Relaxed point defects in Zn2SnGeAs4 (I-4)

Each is one defect in a periodic cell, named by the atoms that it adds and removes. Nearby atoms may have rearranged, and its site needn't be the most stable one. Unless it was free, the lattice is the bulk crystal's, which may come from another functional.

Li in place of one Zn atom (As64Ge16LiSn16Zn31, charge -1), relaxed in r2SCAN:
128
Lattice="0 -11.5363 -11.4942 -11.5363 0 -11.4942 11.5363 0 -11.4942" pbc="T T T"
As 1.524 -10.044 -30.253
Sn 0.028 -11.53 -28.756
Zn 2.872 -8.681 -28.763
As -1.504 -10.015 -27.259
As 1.505 -7.294 -27.26
As 4.256 -10.003 -27.242
Ge 0.002 -8.655 -25.881
Ge 5.769 -8.662 -25.861
Zn 2.878 -5.776 -25.871
Zn -8.658 -11.53 -25.84
As -4.402 -10.158 -24.49
As 1.364 -10.154 -24.491
As 7.129 -10.149 -24.479
As -1.361 -7.157 -24.49
As 4.405 -7.152 -24.489
As 1.366 -4.386 -24.488
Zn -5.773 -11.528 -22.992
Zn 11.505 -11.526 -22.972
Sn -2.884 -8.654 -22.99
Sn 2.886 -8.655 -22.989
Sn 8.663 -8.682 -22.958
Zn 0.001 -5.77 -23
Sn 2.875 -2.881 -22.977
As -7.152 -10.181 -21.489
As -1.375 -10.18 -21.492
As 4.396 -10.178 -21.491
As 10.142 -10.197 -21.463
As -4.395 -7.131 -21.491
As 1.377 -7.128 -21.492
As 7.15 -7.124 -21.488
As -1.375 -4.411 -21.496
As 4.392 -4.413 -21.497
As 1.378 -1.35 -21.483
Zn -5.778 -8.657 -20.11
Zn 0.001 -8.655 -20.111
Zn 5.78 -8.651 -20.11
Ge -2.885 -5.769 -20.118
Ge 2.887 -5.77 -20.112
Ge 8.644 -5.767 -20.082
Zn -5.767 -2.887 -20.099
Zn -0.001 -2.879 -20.113
Ge 2.891 -0.004 -20.083
As 10.011 -7.264 -18.758
As -4.25 -10.037 -18.732
As 1.523 -10.037 -18.733
As 7.298 -10.045 -18.741
As -7.296 -7.264 -18.742
As -1.521 -7.272 -18.735
As 4.252 -7.272 -18.732
As -4.243 -4.271 -18.729
As 1.519 -4.268 -18.735
As 7.273 -4.249 -18.739
As -1.523 -1.501 -18.737
As 4.264 -1.522 -18.741
Zn 8.664 -8.629 -17.266
Sn 11.51 -5.779 -17.262
Sn 5.771 -11.529 -17.24
Zn -2.886 -8.654 -17.241
Zn 2.886 -8.651 -17.24
Sn -5.77 -5.777 -17.241
Sn 0 -5.77 -17.233
Sn 5.775 -5.765 -17.235
Zn -2.875 -2.884 -17.245
Zn 2.887 -2.885 -17.244
Zn 8.65 -2.887 -17.243
Sn 5.761 -0.006 -17.236
As -1.508 -10.01 -15.735
As 4.259 -10.013 -15.735
As -4.26 -7.294 -15.737
As 1.506 -7.296 -15.735
As 7.279 -7.305 -15.748
As -7.275 -4.244 -15.745
As -1.51 -4.248 -15.734
As 4.258 -4.248 -15.74
As 10.036 -4.243 -15.747
As -4.261 -1.527 -15.746
As 1.502 -1.53 -15.747
As 7.278 -1.523 -15.741
Ge 5.767 -8.647 -14.365
Zn 2.886 -5.772 -14.352
Zn 8.657 -5.772 -14.377
Ge -5.768 -2.886 -14.366
Ge 0.006 -2.887 -14.368
Ge 5.769 -2.887 -14.37
Ge 11.531 -2.887 -14.369
Zn -2.875 0.001 -14.376
Zn 2.884 -0.003 -14.375
Zn 8.651 -0.001 -14.353
Ge -0.001 -8.654 -14.349
Zn -2.878 -5.779 -14.347
As 1.362 -10.15 -12.964
As -1.363 -7.157 -12.963
As 4.408 -7.159 -12.984
As -4.403 -4.385 -12.984
As 1.358 -4.387 -12.985
As 7.139 -4.391 -12.997
As -7.132 -1.387 -12.983
As -1.363 -1.386 -12.991
As 4.402 -1.384 -12.995
As 10.179 -1.386 -12.986
Sn 2.871 -8.623 -11.463
Zn -5.764 -5.777 -11.498
Zn 0.029 -5.778 -11.477
Zn 5.771 -5.766 -11.504
Sn -2.876 -2.889 -11.482
Sn 2.89 -2.888 -11.493
Sn 8.648 -2.883 -11.494
Zn 0.003 -0.002 -11.504
Zn 5.769 -0.006 -11.503
As 1.392 -7.108 -9.968
As -1.38 -4.42 -9.989
As 4.416 -4.391 -9.997
As -4.393 -1.356 -10.001
As 1.377 -1.362 -9.998
As 7.122 -1.381 -9.995
Li -0.004 -8.651 -8.628
Ge 2.894 -5.754 -8.648
Zn -5.767 -2.886 -8.626
Zn 0.003 -2.894 -8.616
Ge -2.886 -0.002 -8.617
Ge 2.887 -0.004 -8.622
Ge 8.643 -0.018 -8.647
As 1.526 -4.271 -7.241
As -1.518 -1.504 -7.24
As 4.246 -1.502 -7.234
Zn 2.876 -2.886 -5.75
Sn -0.001 0 -5.738
As 1.51 -1.522 -4.241

One interstitial H atom (As24Ge6HSn6Zn12, charge +1), relaxed in r2SCAN:
49
Lattice="2.8841 -8.6522 -5.7471 2.8841 8.6522 -5.7471 8.6522 -2.8841 5.7471" pbc="T T T"
Zn 5.784 -0.006 -11.463
Zn 5.76 -2.86 -8.592
Ge 8.646 -0.012 -8.576
Zn 5.772 2.873 -8.602
As 7.251 -4.22 -7.194
As 4.263 -1.518 -7.194
As 10.023 -1.511 -7.217
As 7.291 1.5 -7.22
As 4.263 4.249 -7.217
Sn 5.757 -5.774 -5.71
Zn 2.892 -2.888 -5.702
Zn 8.676 -2.892 -5.718
Sn 5.771 0.019 -5.718
Zn 2.914 2.905 -5.703
Zn 8.637 2.867 -5.717
Sn 5.767 5.769 -5.723
As 10.067 1.518 -4.254
As 7.255 -7.295 -4.204
As 4.264 -4.255 -4.217
As 10.039 -4.231 -4.189
As 7.234 -1.567 -4.248
As 13.055 -1.535 -4.226
As 4.254 1.514 -4.213
As 7.278 4.249 -4.234
As 4.27 7.285 -4.224
Zn 8.98 -0.339 -3.126
Ge 5.679 2.988 -2.885
Zn 8.649 5.767 -2.853
Zn 8.652 -5.78 -2.845
Ge 5.762 -2.913 -2.82
Ge 11.58 -2.904 -2.823
Zn 2.871 -0.002 -2.839
Ge 11.556 2.866 -2.829
H 7.82 0.904 -2.24
As 10.193 -7.137 -1.475
As 7.131 -4.41 -1.462
As 4.402 -1.389 -1.481
As 1.363 1.379 -1.469
As 10.195 4.399 -1.493
As 10.243 -1.435 -1.411
As 6.888 1.612 -1.245
Sn 8.69 -8.666 0.002
Sn 8.648 -2.916 0.039
Zn 5.698 -0.095 0.11
Sn 8.724 2.962 0.096
As 10.162 -4.42 1.531
As 7.175 -1.379 1.534
As 10.174 1.355 1.534
Ge 8.661 0.005 2.913

One interstitial H atom (As24Ge6HSn6Zn12, charge -1), loosely relaxed in r2SCAN:
49
Lattice="2.8841 -8.6522 -5.7471 2.8841 8.6522 -5.7471 8.6522 -2.8841 5.7471" pbc="T T T"
Zn 5.731 -2.85 -8.589
Zn 5.883 2.826 -8.513
As 7.44 1.35 -7.357
As 7.287 -4.226 -7.234
As 4.242 -1.467 -7.186
As 4.293 4.236 -7.249
As 10.104 -1.589 -7.14
Sn 5.823 0.099 -5.784
Zn 8.537 2.855 -5.805
Sn 5.756 -5.715 -5.73
Zn 2.873 -2.86 -5.71
Zn 8.627 -2.867 -5.687
Sn 11.54 0.018 -5.705
Zn 2.892 2.918 -5.733
Sn 5.75 5.798 -5.724
As 7.355 -7.171 -4.302
As 10.023 1.569 -4.273
As 4.177 7.284 -4.278
As 4.25 -4.224 -4.215
As 10.033 -4.224 -4.214
As 7.252 -1.477 -4.244
As 13.055 -1.481 -4.206
As 4.26 1.543 -4.242
As 7.269 4.256 -4.244
Ge 6.166 -9.047 -3.25
Ge 5.765 -2.845 -2.861
Zn 2.894 0.018 -2.862
Zn 8.686 0.021 -2.897
Ge 5.761 2.911 -2.866
Zn 8.653 -5.715 -2.816
Ge 11.552 -2.864 -2.845
Ge 11.561 2.851 -2.849
Zn 8.693 5.727 -2.834
As 10.173 -7.133 -1.471
As 7.102 -4.355 -1.461
As 4.411 -1.353 -1.482
As 10.176 -1.361 -1.479
As 1.366 1.404 -1.476
As 7.168 1.412 -1.523
As 10.218 4.362 -1.476
Zn 11.499 -11.483 0.015
Sn 8.64 -2.859 0.026
Zn 5.803 0.057 -0.011
Sn 8.648 2.908 0.023
As 10.144 -4.386 1.521
As 7.14 -1.345 1.52
As 10.146 1.381 1.516
H 4.15 -1.327 1.554
Ge 8.647 0.015 2.896
